Relaxed surfaces of SbSi3Ge4Ti8Pt8 (I-4m2)

Miller indices refer to the conventional cell with roughly a = 8.4 Å, c = 11.9 Å. A slab's termination, or an adsorbate's site, needn't be the most stable one. Unless it was free, the lattice is the bulk crystal's, which may come from another functional.

A (101) slab (8 Ge, 16 Pt, 2 Sb, 6 Si and 16 Ti atoms), relaxed in r2SCAN with the first 24 atoms held:
48
Lattice="8.4175 0 0 4.2047 7.2921 0 0 0 26.735" pbc="T T F"
Ti 0.004 0.002 10.787
Ti 6.35 3.668 10.759
Ti 10.491 3.667 10.76
Ti 8.418 7.257 10.76
Pt 6.359 1.15 11.645
Pt 2.067 1.194 11.582
Pt 4.172 4.934 11.645
Pt 8.451 4.882 11.614
Sb 4.213 2.434 12.505
Ge 8.422 2.442 12.511
Ge 6.322 6.076 12.511
Si 10.517 6.076 12.511
Ti 8.422 4.865 14.224
Ti 2.076 1.199 14.252
Ti 6.352 1.201 14.25
Ti 4.213 4.903 14.25
Pt 8.392 2.411 15.111
Pt 4.253 2.457 15.15
Pt 6.281 6.066 15.111
Pt 10.563 6.102 15.06
Si 0.008 0.005 15.942
Si 6.326 3.655 15.937
Ge 10.521 3.655 15.937
Ge 8.422 7.289 15.937
Ti 4.204 2.429 7.545
Ti 8.426 2.431 7.495
Ti 6.315 6.085 7.495
Ti 10.519 6.077 7.539
Pt 0.041 0.023 8.203
Pt 10.485 3.629 8.227
Pt 6.356 3.672 8.214
Pt 8.381 7.271 8.227
Si 2.105 1.216 9.032
Ge 6.317 1.216 9.04
Ge 4.209 4.865 9.04
Si 8.421 4.865 9.023
Ti 4.222 2.439 17.707
Ti 8.423 2.478 17.692
Ti 6.354 6.059 17.692
Ti 10.487 6.059 17.707
Pt 0.041 0.023 18.371
Pt 6.303 3.641 18.393
Pt 4.182 0.054 18.467
Pt 2.136 3.595 18.467
Si 2.096 1.211 18.958
Ge 6.337 1.204 19.037
Ge 4.209 4.889 19.037
Sb 8.427 4.869 19.666

A (112) slab (12 Ge, 24 Pt, 3 Sb, 9 Si and 24 Ti atoms), relaxed in r2SCAN:
72
Lattice="8.4175 0 0 0 11.9099 0 0 0 27.3398" pbc="T T F"
Ti 2.119 5.965 7.502
Ti 6.328 5.971 7.473
Ge 2.118 3.25 7.648
Pt 4.258 4.543 7.599
Si 6.327 3.29 7.739
Pt 8.401 4.582 7.659
Sb 0.004 11.728 9.176
Ge 4.227 11.815 9.426
Pt 2.141 1.489 9.546
Pt 6.292 1.494 9.46
Ti 0.02 2.863 9.483
Ti 4.208 2.852 9.475
Si 0.017 6.054 9.524
Ge 4.218 6.067 9.544
Pt 2.084 7.499 9.521
Pt 6.363 7.46 9.49
Ti 0.017 8.928 9.512
Ti 4.214 9.011 9.523
Pt 4.181 4.366 11.541
Ti 2.08 5.914 11.527
Ti 6.365 5.911 11.537
Si 2.109 2.932 11.572
Ge 6.332 2.941 11.576
Pt 0.045 4.42 11.552
Si 2.118 8.932 11.572
Ge 6.321 8.93 11.576
Pt 0.044 10.358 11.599
Ti 2.12 11.868 11.568
Ti 6.319 11.872 11.558
Pt 4.19 10.39 11.651
Pt 2.147 1.455 13.641
Pt 2.071 7.462 13.63
Pt 6.295 1.455 13.699
Ti 0.012 2.915 13.67
Ti 4.221 2.873 13.67
Ge 0.012 5.915 13.67
Sb 4.221 5.922 13.67
Pt 6.372 7.462 13.71
Ti 0.012 8.918 13.67
Ti 4.221 8.937 13.67
Ge 0.012 11.893 13.67
Si 4.221 11.894 13.67
Pt 4.252 10.39 15.689
Pt 8.398 10.358 15.741
Ge 2.11 2.941 15.764
Si 6.333 2.932 15.768
Pt 4.261 4.366 15.798
Pt 8.397 4.42 15.788
Ti 2.077 5.911 15.803
Ti 6.363 5.914 15.813
Ge 2.121 8.93 15.764
Si 6.324 8.932 15.768
Ti 2.123 11.872 15.782
Ti 6.322 11.868 15.772
Pt 6.301 1.489 17.794
Si 0.007 6.054 17.815
Ge 4.224 6.067 17.796
Pt 2.079 7.46 17.85
Pt 6.358 7.499 17.819
Ti 0.008 8.928 17.827
Ti 4.228 9.011 17.817
Pt 2.15 1.494 17.88
Ti 0.005 2.863 17.857
Ti 4.234 2.852 17.864
Ge 4.215 11.815 17.914
Sb 0.021 11.728 18.164
Si 2.115 3.29 19.601
Ge 6.324 3.25 19.692
Pt 4.184 4.543 19.741
Pt 0.041 4.582 19.681
Ti 6.323 5.965 19.838
Ti 2.114 5.971 19.866

A (110) slab (8 Ge, 16 Pt, 2 Sb, 6 Si and 16 Ti atoms), relaxed in r2SCAN with the first 20 atoms held:
48
Lattice="8.4175 0 0 -0.0082 8.4175 0 0 0 26.6099" pbc="T T F"
Si 0 0 11.82
Ge 4.209 0 11.811
Ti 2.068 2.07 11.82
Ti 6.344 2.072 11.82
Ge -0.004 4.209 11.83
Sb 4.205 4.209 11.82
Ti 2.066 6.346 11.82
Ti 6.342 6.348 11.82
Pt 8.384 2.068 13.305
Pt 0.025 6.35 13.305
Pt 4.245 2.063 13.365
Pt 4.164 6.354 13.365
Ti 0 0 14.752
Ti 4.209 0 14.798
Ge 2.096 2.111 14.798
Si 6.318 2.111 14.798
Ti -0.004 4.209 14.798
Ti 4.205 4.209 14.843
Si 2.091 6.306 14.798
Ge 6.314 6.306 14.798
Pt 8.267 2.084 7.626
Pt 0.139 6.337 7.627
Pt 4.294 2.098 7.712
Ge 6.23 6.327 8.733
Ge 2.102 2.096 8.769
Ti 4.209 4.502 8.771
Si 2.204 6.324 8.847
Si 6.277 2.098 8.886
Ti 8.41 4.236 8.874
Ti 4.204 8.161 8.874
Ti 8.406 8.397 8.924
Pt 2.062 4.228 10.3
Pt 6.349 4.196 10.302
Pt 6.346 0.014 10.381
Pt 2.064 8.405 10.38
Pt 6.301 0.058 16.206
Pt 2.12 4.242 16.22
Pt 6.285 4.152 16.22
Pt 2.103 8.378 16.205
Ti 2.424 2.132 17.711
Ti 6.016 2.133 17.724
Si 4.2 4.132 17.73
Ti 1.894 6.282 17.708
Ti 6.538 6.278 17.697
Ge 4.202 0.096 17.841
Ge 8.409 4.224 17.796
Sb 0 0.124 18.029
Pt 4.233 6.22 18.787

A (211) slab (12 Ge, 24 Pt, 3 Sb, 9 Si and 24 Ti atoms), relaxed in r2SCAN with the first 28 atoms held:
72
Lattice="8.4175 0 0 4.1965 13.9601 0 0 0 25.4252" pbc="T T F"
Pt 8.384 5.044 10.941
Pt 10.555 12 10.894
Pt 6.264 12.069 10.861
Pt 4.245 5.065 10.997
Ti 2.074 0.666 11.363
Ti 6.35 0.668 11.362
Ti 4.205 7.637 11.419
Ti 8.413 7.617 11.377
Ge 2.096 5.72 12.272
Si 6.318 5.72 12.272
Ge 4.201 12.698 12.284
Sb 8.409 12.694 12.275
Pt 8.451 1.304 12.705
Pt 6.272 8.225 12.741
Pt 10.554 8.282 12.714
Pt 4.172 1.333 12.757
Ti 8.418 3.791 13.131
Ti 4.209 3.81 13.173
Ti 6.272 10.759 13.187
Ti 10.548 10.761 13.186
Si 2.1 1.901 14.073
Ge 6.322 1.901 14.073
Si 4.205 8.887 14.07
Ge 8.413 8.883 14.062
Pt 2.146 4.386 14.484
Pt 6.272 4.456 14.452
Pt 4.171 11.391 14.531
Pt 8.45 11.412 14.588
Pt 4.323 12.865 7.546
Pt 8.283 12.907 7.545
Ti 4.203 1.336 8.048
Ti 8.424 1.316 7.994
Ti 6.376 7.907 8.224
Ti 10.451 7.933 8.152
Sb 4.201 6.145 8.426
Ge 10.517 13.348 8.581
Ge 8.422 6.281 8.675
Si 6.297 13.401 8.699
Pt 2.051 1.992 9.188
Pt 6.369 2 9.187
Pt 4.148 8.883 9.175
Pt 8.461 8.945 9.194
Ti 6.347 4.545 9.535
Ti 2.065 4.552 9.533
Ti 8.424 11.4 9.525
Ti 4.189 11.37 9.559
Ge 4.209 2.584 10.49
Si 8.419 2.596 10.489
Ge 6.298 9.534 10.486
Si 10.523 9.529 10.493
Ti 2.108 6.963 14.981
Ti 6.307 6.954 14.965
Ti 4.206 13.937 14.994
Ti 8.396 13.956 15.017
Si 10.533 12.198 15.832
Ge 6.29 12.171 15.933
Ge 4.212 5.135 15.965
Pt 6.309 0.686 16.247
Pt 2.108 0.779 16.208
Sb 8.415 4.951 16.175
Pt 4.232 7.712 16.209
Pt 8.386 7.696 16.295
Ti 2.469 3.24 16.773
Ti 5.948 3.225 16.766
Ti 4.203 10.168 16.754
Ti 8.416 10.163 16.779
Si 4.218 1.485 17.266
Ge 8.401 1.752 17.273
Si 6.293 8.328 17.403
Ge 10.536 8.371 17.514
Pt 10.529 10.887 17.806
Pt 6.299 10.613 17.942

A (321) slab (20 Ge, 40 Pt, 5 Sb, 15 Si and 40 Ti atoms), relaxed in r2SCAN with the first 48 atoms held:
120
Lattice="8.4175 0 0 4.1883 21.8701 0 0 0 25.6311" pbc="T T F"
Ti 2.139 1.187 10.841
Ti 6.28 1.185 10.842
Ti 4.201 12.153 10.832
Ti 8.409 12.166 10.876
Pt 4.238 5.707 11.105
Pt 6.342 16.556 11.075
Pt 10.468 16.63 11.054
Pt 8.377 5.728 11.162
Si 2.105 10.135 11.403
Ge 6.3 10.135 11.403
Ge 4.192 21.061 11.396
Si 8.401 21.063 11.405
Ti 4.205 8.091 11.934
Ti 8.413 8.103 11.978
Ti 6.334 19.072 11.969
Ti 10.475 19.07 11.969
Pt 4.18 1.587 12.271
Pt 8.458 1.599 12.33
Pt 10.477 12.529 12.277
Pt 6.342 12.59 12.26
Ge 2.109 6.072 12.553
Si 6.304 6.072 12.553
Sb 4.196 17.014 12.551
Ge 8.405 17.016 12.56
Ti 4.209 4.054 13.124
Ti 6.335 14.957 13.133
Ti 10.477 14.955 13.134
Ti 8.418 4.066 13.168
Pt 2.059 8.53 13.346
Pt 6.35 8.456 13.367
Pt 8.434 19.478 13.397
Pt 4.156 19.499 13.454
Si 2.113 2.035 13.695
Ge 6.308 2.035 13.695
Ge 4.201 12.961 13.688
Si 8.409 12.964 13.697
Ti 8.401 21.862 14.226
Ti 0.004 0.004 14.27
Ti 6.342 10.972 14.261
Ti 10.483 10.97 14.261
Pt 2.068 4.43 14.569
Pt 6.35 4.49 14.552
Pt 4.237 15.37 14.622
Pt 8.376 15.358 14.563
Sb 4.205 8.914 14.843
Ge 6.306 19.843 14.845
Si 10.501 19.843 14.845
Ge 8.413 8.917 14.852
Ti 8.43 1.811 7.696
Ti 4.203 1.884 7.672
Sb 8.404 11.188 7.672
Ti 6.239 12.98 7.742
Ti 10.577 12.946 7.806
Ge 6.306 0.275 7.924
Pt 2.22 7.057 7.898
Pt 6.193 7.098 7.898
Pt 8.527 18.017 7.878
Pt 4.076 18.076 7.898
Ge 4.206 11.278 7.992
Si 2.115 0.326 8.058
Ti 8.398 20.486 8.536
Ti 2.139 9.499 8.578
Ti 6.261 9.519 8.586
Ti 4.197 20.556 8.574
Pt 2.172 2.786 8.785
Pt 6.245 2.785 8.79
Pt 4.245 13.841 8.904
Pt 8.353 13.776 8.875
Ge 8.415 7.326 9.009
Ge 6.306 18.273 8.995
Si 4.205 7.351 9.111
Si 10.502 18.31 9.11
Ti 2.143 5.282 9.639
Ti 6.274 5.285 9.628
Ti 4.209 16.233 9.581
Ti 8.394 16.197 9.618
Pt 4.16 9.687 10.067
Pt 8.457 9.724 10.056
Pt 10.448 20.637 10.057
Pt 6.354 20.654 10.055
Ge 4.209 3.273 10.25
Sb 8.417 3.265 10.217
Si 6.309 14.199 10.269
Ge 10.502 14.203 10.267
Ti 8.418 17.791 15.437
Ti 2.084 6.847 15.481
Ti 6.327 6.826 15.466
Ti 4.176 17.792 15.461
Pt 6.349 0.34 15.635
Pt 2.085 0.424 15.609
Pt 8.399 11.372 15.615
Pt 4.227 11.397 15.689
Si 8.434 4.989 16.028
Si 6.328 15.915 16.006
Ge 4.191 4.961 16.1
Ge 10.49 15.792 16.155
Ti 2.093 2.802 16.49
Ti 6.333 2.793 16.47
Ti 8.415 13.749 16.511
Ti 4.203 13.762 16.547
Pt 8.402 7.375 16.783
Pt 6.293 18.262 16.776
Pt 10.509 18.33 16.754
Pt 4.216 7.387 16.898
Si 10.518 11.331 17.094
Ge 6.326 11.726 17.244
Ge 8.427 0.77 17.256
Sb 4.206 0.435 17.466
Pt 4.231 3.1 17.732
Pt 8.405 3.286 17.69
Ti 8.155 9.793 17.727
Pt 6.326 14.253 17.724
Ti 5.929 20.665 17.715
Ti 10.874 20.659 17.706
Ti 4.527 9.815 17.817
Pt 10.502 13.619 17.781
Si 4.206 18.859 17.933
Si 6.327 8.027 17.964
Ge 8.382 19.18 18.038
Ge 2.103 8.647 18.083

A (110) slab (8 Ge, 16 Pt, 2 Sb, 6 Si and 16 Ti atoms), relaxed in r2SCAN with the first 24 atoms held:
48
Lattice="8.4175 0 0 -0.0082 8.4175 0 0 0 25.1345" pbc="T T F"
Pt 6.35 0.031 10.335
Pt 2.059 4.247 10.275
Pt 6.35 4.17 10.275
Pt 2.06 8.386 10.335
Si 0 0 11.82
Ge 4.209 0 11.811
Ti 2.068 2.07 11.82
Ti 6.344 2.072 11.82
Ge -0.004 4.209 11.83
Sb 4.205 4.209 11.82
Ti 2.066 6.346 11.82
Ti 6.342 6.348 11.82
Pt 8.384 2.068 13.305
Pt 0.025 6.35 13.305
Pt 4.245 2.063 13.365
Pt 4.164 6.354 13.365
Ti 0 0 14.752
Ti 4.209 0 14.798
Ge 2.096 2.111 14.798
Si 6.318 2.111 14.798
Ti -0.004 4.209 14.798
Ti 4.205 4.209 14.843
Si 2.091 6.306 14.798
Ge 6.314 6.306 14.798
Pt 4.326 2.076 7.575
Pt 8.296 2.088 7.561
Pt 0.113 6.33 7.561
Pt 4.084 6.341 7.575
Ge 2.1 2.096 8.708
Ge 6.31 6.322 8.708
Si 6.315 2.094 8.824
Ti -0.004 4.209 8.848
Ti 4.205 4.209 8.816
Si 2.094 6.324 8.824
Ti 0 0 8.886
Ti 4.209 0 8.913
Pt 6.299 0.051 16.195
Pt 6.295 4.162 16.229
Pt 2.114 4.256 16.229
Pt 2.111 8.367 16.195
Ti 2.437 2.11 17.694
Ti 6.057 2.117 17.71
Si 4.205 4.209 17.718
Ti 2.352 6.3 17.71
Ti 5.972 6.307 17.694
Ge 4.209 0 17.819
Ge -0.004 4.209 17.824
Sb 0 0 18.035

A (001) slab (8 Ge, 16 Pt, 2 Sb, 6 Si and 16 Ti atoms), relaxed in r2SCAN with the first 20 atoms held:
48
Lattice="8.4216 0 0 0 8.4216 0 0 0 26.5484" pbc="T T F"
Ti 0 0 11.715
Ti 4.211 0 11.764
Ge 2.112 2.099 11.764
Ge 6.309 2.099 11.764
Ti 0 4.211 11.764
Ti 4.211 4.211 11.813
Ge 2.112 6.323 11.764
Ge 6.309 6.323 11.764
Pt 0 2.185 13.249
Pt 0 6.236 13.249
Pt 4.211 2.111 13.299
Pt 4.211 6.311 13.299
Sb 0 0 14.738
Si 4.211 0 14.729
Ti 2.138 2.138 14.738
Ti 6.284 2.138 14.738
Si 0 4.211 14.748
Si 4.211 4.211 14.738
Ti 2.138 6.284 14.738
Ti 6.284 6.284 14.738
Pt 0 2.101 7.717
Pt 0 6.32 7.717
Sb 4.211 4.211 8.519
Si 0 0 8.795
Ti 2.286 2.06 8.819
Ti 6.136 2.06 8.819
Si 0 4.211 8.801
Ti 2.286 6.362 8.819
Ti 6.136 6.362 8.819
Si 4.211 0 8.885
Pt 2.084 0 10.294
Pt 6.338 0 10.294
Pt 2.082 4.211 10.3
Pt 6.34 4.211 10.3
Pt 2.08 4.211 16.135
Pt 6.341 4.211 16.135
Pt 2.182 0 16.194
Pt 6.24 0 16.194
Ti 4.211 0 17.643
Ti 4.211 4.211 17.573
Ti 0 4.211 17.676
Ti 0 0 17.777
Ge 1.916 2.098 17.822
Ge 6.506 2.098 17.822
Ge 1.916 6.324 17.822
Ge 6.506 6.324 17.822
Pt 4.211 2.15 18.879
Pt 4.211 6.272 18.879

A (213) slab (16 Ge, 32 Pt, 4 Sb, 12 Si and 32 Ti atoms), relaxed in r2SCAN with the first 40 atoms held:
96
Lattice="8.4175 0 0 -4.2047 18.354 0 0 0 24.9586" pbc="T T F"
Pt 6.28 3.425 10.383
Pt 2.154 3.443 10.458
Pt 0.049 12.511 10.486
Pt 4.188 12.568 10.468
Sb 0.008 1.93 10.774
Ge 4.217 1.921 10.777
Ge -2.101 11.106 10.768
Si 2.121 11.106 10.768
Ti 2.082 8.202 11.426
Ti 6.358 8.201 11.423
Ti 4.221 17.341 11.468
Ti 0.012 17.386 11.457
Pt 4.18 6.696 11.771
Pt 0.042 6.755 11.762
Pt -2.129 15.94 11.83
Pt 2.153 15.926 11.769
Si 2.108 5.312 12.147
Ge 6.33 5.312 12.146
Ge 0.012 14.497 12.138
Si 4.221 14.488 12.14
Ti 0.012 11.59 12.823
Ti 4.221 11.634 12.812
Ti 2.147 2.42 12.854
Ti 6.289 2.421 12.856
Pt 2.075 10.187 13.114
Pt 0.049 0.918 13.217
Pt 4.188 0.976 13.199
Pt -2.051 10.205 13.189
Ge 0.012 8.682 13.508
Sb 4.221 8.692 13.505
Si -2.083 17.867 13.499
Ge 2.112 17.867 13.499
Ti 4.221 5.749 14.199
Ti 0.012 5.793 14.188
Ti -2.123 14.963 14.157
Ti 2.153 14.962 14.154
Pt 2.153 4.334 14.5
Pt -0.024 13.457 14.502
Pt 4.254 13.517 14.493
Pt 6.289 4.348 14.561
Ti 2.121 7.181 7.549
Ti 6.326 7.232 7.485
Ti 4.213 16.306 7.561
Ti 0.003 16.362 7.568
Pt 4.241 5.843 7.845
Sb 0.017 13.306 7.762
Pt -0.001 5.899 7.895
Ge 4.205 13.416 7.948
Pt -2.114 14.995 7.886
Pt 2.118 15.056 7.899
Ge 2.117 4.292 7.951
Si 6.33 4.587 8.161
Ti 6.276 1.471 8.685
Ti 2.154 1.561 8.66
Ti 4.209 10.725 8.72
Ti 0.021 10.634 8.765
Pt 4.255 0.027 9.037
Pt 4.164 18.336 8.993
Pt -2.052 9.186 9.056
Pt 2.083 9.222 9.091
Si 0.015 7.815 9.376
Ge 4.222 7.829 9.389
Ge -2.097 16.998 9.407
Si 2.109 16.967 9.397
Ti 4.195 4.823 10.093
Ti 0.038 4.859 10.104
Ti -2.098 13.979 10.139
Ti 2.12 13.976 10.128
Ge 0.016 2.943 14.808
Si 4.213 2.935 14.823
Si -2.095 12.124 14.823
Ge 2.123 12.116 14.813
Ti -2.083 9.131 15.646
Ti -4.178 18.271 15.596
Ti 0.002 18.288 15.583
Ti 2.1 9.049 15.652
Pt -2.114 16.929 15.784
Pt -0.034 7.714 15.899
Pt 4.267 7.655 15.946
Pt 2.15 16.956 15.87
Si 6.339 6.356 16.052
Ge 2.103 6.222 16.346
Ge 4.215 15.416 16.327
Sb 0.024 15.391 16.518
Ti 2.114 3.512 16.866
Ti 6.321 3.453 16.899
Ti 0.015 12.607 16.868
Ti 4.219 12.695 16.853
Pt 4.25 2.021 17.002
Pt -2.064 11.189 17.025
Pt -0.027 1.988 17.068
Pt 2.078 11.116 17.062
Si 6.322 0.737 17.196
Si 0.005 9.877 17.222
Ge 2.116 0.733 17.274
Ge 4.223 9.887 17.32

A (105) slab (20 Ge, 40 Pt, 5 Sb, 15 Si and 40 Ti atoms), relaxed in r2SCAN with the first 48 atoms held:
120
Lattice="8.4216 0 0 4.2108 21.8784 0 0 0 25.6248" pbc="T T F"
Ti 2.138 1.178 10.841
Ti 6.284 1.178 10.841
Ti 4.211 12.149 10.832
Ti 8.422 12.162 10.88
Pt 4.211 5.658 11.071
Pt 8.422 5.743 11.099
Pt 6.396 16.605 11.117
Pt 10.447 16.605 11.117
Ge 2.112 10.129 11.403
Ge 6.309 10.129 11.403
Si 4.211 21.059 11.396
Si 8.422 21.062 11.405
Ti 4.211 8.083 11.93
Ti 8.422 8.096 11.977
Ti 6.349 19.067 11.968
Ti 10.495 19.067 11.968
Pt 4.211 1.595 12.219
Pt 8.422 1.537 12.287
Pt 6.322 12.566 12.31
Pt 10.522 12.566 12.31
Sb 4.211 17.01 12.55
Ge 2.112 6.064 12.552
Ge 6.309 6.064 12.552
Si 8.422 17.012 12.559
Ti 4.211 4.044 13.122
Ti 6.349 14.952 13.131
Ti 10.495 14.952 13.131
Ti 8.422 4.058 13.17
Pt 2.026 8.5 13.407
Pt 6.396 8.5 13.407
Pt 8.422 19.432 13.361
Pt 4.211 19.517 13.389
Ge 2.112 2.025 13.693
Ge 6.309 2.025 13.693
Si 4.211 12.955 13.686
Si 8.422 12.957 13.695
Ti 8.422 21.857 14.22
Ti 6.349 10.963 14.258
Ti 10.495 10.963 14.258
Ti 4.211 21.871 14.267
Pt 8.422 15.37 14.509
Pt 2.1 4.462 14.6
Pt 6.322 4.462 14.6
Pt 4.211 15.312 14.577
Sb 4.211 8.905 14.84
Si 8.422 8.908 14.849
Ge 6.323 19.838 14.842
Ge 10.52 19.838 14.842
Sb 8.422 11.173 7.647
Ti 8.422 1.824 7.732
Ti 4.211 1.922 7.678
Ti 6.243 12.916 7.759
Ti 10.601 12.916 7.759
Pt 8.422 18.018 7.85
Ge 2.115 0.277 7.938
Ge 6.307 0.277 7.938
Pt 2.104 7.095 7.934
Pt 6.317 7.095 7.934
Pt 4.211 18.029 7.858
Si 4.211 11.312 8.115
Ti 2.151 9.542 8.566
Ti 6.27 9.542 8.566
Ti 4.211 20.499 8.592
Ti 8.422 20.471 8.561
Pt 2.218 2.803 8.833
Pt 6.204 2.803 8.833
Pt 8.422 13.749 8.841
Pt 4.211 13.825 8.867
Si 4.211 7.34 9.054
Si 8.422 7.348 9.065
Ge 6.321 18.281 9.053
Ge 10.523 18.281 9.053
Ti 2.154 5.28 9.627
Ti 6.268 5.28 9.627
Ti 4.211 16.223 9.591
Ti 8.422 16.188 9.622
Pt 4.211 9.669 10.03
Pt 8.422 9.688 10.019
Pt 6.327 20.662 10.092
Pt 10.516 20.662 10.092
Sb 8.422 3.258 10.221
Si 4.211 3.264 10.251
Ge 6.325 14.197 10.265
Ge 10.518 14.197 10.265
Ti 8.422 17.774 15.417
Ti 2.079 6.825 15.458
Ti 6.343 6.825 15.458
Ti 4.211 17.79 15.467
Pt 8.422 11.302 15.602
Pt 4.211 11.417 15.619
Pt 2.063 0.382 15.666
Pt 6.358 0.382 15.666
Si 8.422 4.948 16.04
Si 4.211 4.95 16.038
Ge 6.337 15.868 16.094
Ge 10.507 15.868 16.094
Ti 2.11 2.8 16.488
Ti 6.311 2.8 16.488
Ti 4.211 13.737 16.518
Ti 8.422 13.702 16.466
Pt 8.422 7.386 16.721
Pt 4.211 7.274 16.837
Pt 6.335 18.33 16.829
Pt 10.508 18.33 16.829
Si 8.422 0.787 17.158
Ge 6.304 11.516 17.207
Ge 10.539 11.516 17.207
Sb 4.211 0.494 17.518
Pt 4.211 3.243 17.706
Pt 8.422 3.166 17.688
Ti 8.422 9.777 17.745
Ti 5.921 20.721 17.73
Ti 10.922 20.721 17.73
Ti 4.211 9.844 17.826
Pt 6.356 13.979 17.762
Pt 10.487 13.979 17.762
Si 4.211 18.882 17.916
Si 8.422 19.101 17.862
Ge 2.123 8.189 18.006
Ge 6.299 8.189 18.006

A (321) slab (20 Ge, 40 Pt, 5 Sb, 15 Si and 40 Ti atoms), relaxed in r2SCAN with the first 56 atoms held:
120
Lattice="8.4175 0 0 4.1883 21.8701 0 0 0 28.1307" pbc="T T F"
Pt 2.146 2.785 11.613
Pt 6.272 2.859 11.592
Pt 4.23 13.807 11.643
Pt 8.369 13.828 11.7
Si 4.205 7.293 11.943
Ge 8.413 7.29 11.934
Ge 6.292 18.234 11.941
Si 10.514 18.234 11.941
Ti 2.137 5.301 12.507
Ti 6.279 5.299 12.507
Ti 4.196 16.19 12.472
Ti 8.405 16.203 12.516
Pt 4.171 9.687 12.809
Pt 10.469 20.629 12.815
Pt 6.333 20.689 12.798
Pt 8.45 9.699 12.868
Ge 4.209 3.246 13.098
Sb 8.418 3.243 13.089
Si 6.296 14.171 13.091
Ge 10.518 14.172 13.091
Ti 2.139 1.187 13.671
Ti 6.28 1.185 13.672
Ti 4.201 12.153 13.662
Ti 8.409 12.166 13.706
Pt 4.238 5.707 13.935
Pt 6.342 16.556 13.905
Pt 10.468 16.63 13.884
Pt 8.377 5.728 13.992
Si 2.105 10.135 14.233
Ge 6.3 10.135 14.233
Ge 4.192 21.061 14.226
Si 8.401 21.063 14.235
Ti 4.205 8.091 14.764
Ti 8.413 8.103 14.808
Ti 6.334 19.072 14.799
Ti 10.475 19.07 14.799
Pt 4.18 1.587 15.101
Pt 10.477 12.529 15.107
Pt 6.342 12.59 15.09
Pt 8.458 1.599 15.16
Ge 2.109 6.072 15.383
Si 6.304 6.072 15.383
Sb 4.196 17.014 15.381
Ge 8.405 17.016 15.39
Ti 4.209 4.054 15.954
Ti 8.418 4.066 15.998
Ti 6.335 14.957 15.963
Ti 10.477 14.955 15.964
Pt 2.059 8.53 16.176
Pt 6.35 8.456 16.197
Pt 8.434 19.478 16.227
Pt 4.156 19.499 16.284
Si 2.113 2.035 16.525
Ge 6.308 2.035 16.525
Ge 4.201 12.961 16.518
Si 8.409 12.964 16.527
Ge 5.04 1.651 7.587
Sb 8.441 19.299 8.217
Ti 10.539 21.339 8.185
Ti 6.218 21.046 8.33
Pt 4.409 3.948 8.43
Pt 6.192 15.128 8.559
Pt 10.624 15.067 8.561
Ge 4.16 19.428 8.554
Ti 10.559 17.568 9.09
Ti 6.239 17.65 9.109
Ti 4.224 6.408 9.266
Pt 0.029 0.132 9.446
Ti 8.414 6.055 9.464
Pt 8.348 21.831 9.453
Ge 2.116 4.436 9.552
Ge 8.408 15.379 9.583
Si 6.368 4.487 9.691
Si 4.197 15.424 9.691
Ti 8.428 2.637 10.042
Ti 4.199 2.371 10.224
Ti 10.556 13.224 10.291
Ti 6.268 13.262 10.271
Pt 2.174 6.932 10.562
Pt 6.251 6.939 10.562
Sb 8.406 11.269 10.567
Pt 4.146 17.809 10.609
Pt 8.45 17.813 10.582
Ge 4.202 11.327 10.745
Si 2.088 0.432 10.815
Ge 6.337 0.429 10.83
Ti 2.146 9.385 11.304
Ti 6.253 9.401 11.3
Ti 8.393 20.226 11.413
Ti 4.2 20.283 11.397
Ti 6.313 10.935 17.116
Ti 10.509 10.927 17.103
Ti 8.407 21.85 17.051
Ti 4.191 21.853 17.083
Pt 6.352 4.551 17.241
Pt 2.057 4.446 17.278
Pt 8.398 15.384 17.322
Pt 4.212 15.387 17.405
Ge 8.411 9.039 17.729
Si 10.498 19.7 17.751
Ge 6.301 19.7 17.857
Sb 4.202 8.789 17.957
Ti 2.085 6.817 18.164
Ti 6.333 6.845 18.183
Pt 6.306 0.147 18.331
Pt 2.124 0.362 18.277
Ti 8.44 17.849 18.268
Ti 4.122 17.894 18.354
Pt 4.168 11.452 18.543
Pt 8.436 11.511 18.463
Si 8.421 4.969 18.624
Si 6.306 16.05 18.693
Ge 10.51 16.056 18.836
Pt 8.438 7.206 19.394
Ti 4.206 13.835 19.382
Ti 8.408 13.872 19.353
Si 10.497 11.996 19.72
Ge 6.322 12.023 19.82
Pt 6.312 14.488 20.461
Pt 10.508 14.205 20.565

A (211) slab (12 Ge, 24 Pt, 3 Sb, 9 Si and 24 Ti atoms), relaxed in r2SCAN with the first 32 atoms held:
72
Lattice="8.4175 0 0 4.1965 13.9601 0 0 0 25.9416" pbc="T T F"
Si 4.205 8.887 10.949
Ge 8.413 8.883 10.941
Si 2.1 1.901 10.952
Ge 6.322 1.901 10.952
Pt 6.272 4.456 11.331
Pt 2.146 4.386 11.363
Pt 4.171 11.391 11.41
Pt 8.45 11.412 11.467
Ti 0.004 0.004 11.847
Ti 2.137 7.015 11.832
Ti 6.279 7.013 11.833
Ti 4.213 0.023 11.888
Sb 8.418 5.08 12.745
Ge 6.3 12.067 12.742
Si 10.523 12.067 12.742
Ge 4.209 5.084 12.753
Pt 6.281 0.612 13.21
Pt 2.145 0.669 13.184
Pt 4.238 7.65 13.174
Pt 8.377 7.68 13.227
Ti 4.205 10.138 13.601
Ti 8.413 10.157 13.642
Ti 2.139 3.148 13.656
Ti 6.28 3.146 13.657
Si 4.213 1.274 14.54
Ge 8.422 1.27 14.531
Si 6.304 8.248 14.543
Ge 10.527 8.248 14.543
Pt 10.476 10.803 14.921
Pt 4.18 3.777 15.001
Pt 6.35 10.733 14.954
Pt 8.458 3.799 15.057
Ge 5.021 2.599 7.561
Pt 4.406 5.005 8.029
Ti 6.346 0.56 8.487
Ti 4.225 7.565 8.456
Ti 2.023 0.311 8.641
Ti 8.416 7.247 8.711
Sb 8.441 12.5 8.904
Ge 2.113 5.668 9.06
Si 6.366 5.739 9.183
Ge 4.191 12.676 9.153
Pt 6.251 8.302 9.646
Pt 10.593 8.298 9.647
Pt 4.145 1.235 9.671
Pt 8.451 1.391 9.652
Ti 8.429 3.966 9.849
Ti 10.566 10.833 9.985
Ti 6.267 10.855 9.999
Ti 4.197 3.744 10.061
Ti 4.214 6.347 15.445
Ti 10.513 13.316 15.434
Ti 8.41 6.324 15.516
Ti 6.316 13.331 15.451
Si 2.132 4.557 16.291
Ge 6.293 4.535 16.403
Ge 8.411 11.543 16.367
Pt 6.355 7.088 16.648
Sb 4.205 11.339 16.627
Pt 4.243 0.122 16.687
Pt 10.472 6.995 16.697
Pt 8.397 0.081 16.777
Ti 4.215 2.579 17.224
Ti 8.423 2.554 17.242
Ti 6.344 9.5 17.182
Ti 10.495 9.47 17.167
Si 6.304 0.722 17.893
Si 8.423 7.713 17.948
Ge 2.132 0.778 18.015
Pt 2.112 3.283 18.287
Pt 8.439 10.036 18.348
Pt 6.319 2.996 18.432
